Relaxed crystal structures

Ba3NiOs2O9 (P-3m1), relaxed in r2SCAN+U:
{"group": "P-3m1", "cell": {"a": 5.695, "c": 6.986}, "sites": [["Ba", "1a", 0, 0, 0], ["Ba", "2d", "1/3", "2/3", 0.3419], ["Ni", "1b", 0, 0, 0.5], ["Os", "2d", "1/3", "2/3", 0.8336], ["O", "3e", 0.5, 0, 0], ["O", "6i", 0.1726, 0.8274, 0.6758]]}

Ba3Ni2OsO9 (R3m), relaxed in r2SCAN+U:
{"group": "R3m", "cell": {"a": 5.727, "c": 21.54}, "sites": [["Ba", "3a", 0, 0, 0.005], ["Ba", "3a", 0, 0, 0.2339], ["Ba", "3a", 0, 0, 0.8099], ["Ni", "3a", 0, 0, 0.526], ["Ni", "3a", 0, 0, 0.6409], ["Os", "3a", 0, 0, 0.4054], ["O", "9b", 0.1599, 0.8401, 0.359], ["O", "9b", 0.8529, 0.1471, 0.4661], ["O", "9b", 0.1518, 0.8482, 0.5766]]}
